Relaxed structures from a DFT study of TiH (P42/mmc)

They can include metastable forms and reference structures, such as a clean host or a free molecule. Learned potentials proposed many of the starting structures, and made any amorphous part.

A crystal (TiH), relaxed in rev-vdW-DF2:
{"group": "P4_2/mmc", "cell": {"a": 2.935, "c": 4.578}, "sites": [["H", "2e", 0, 0, 0.25], ["Ti", "2c", 0, 0.5, 0]]}
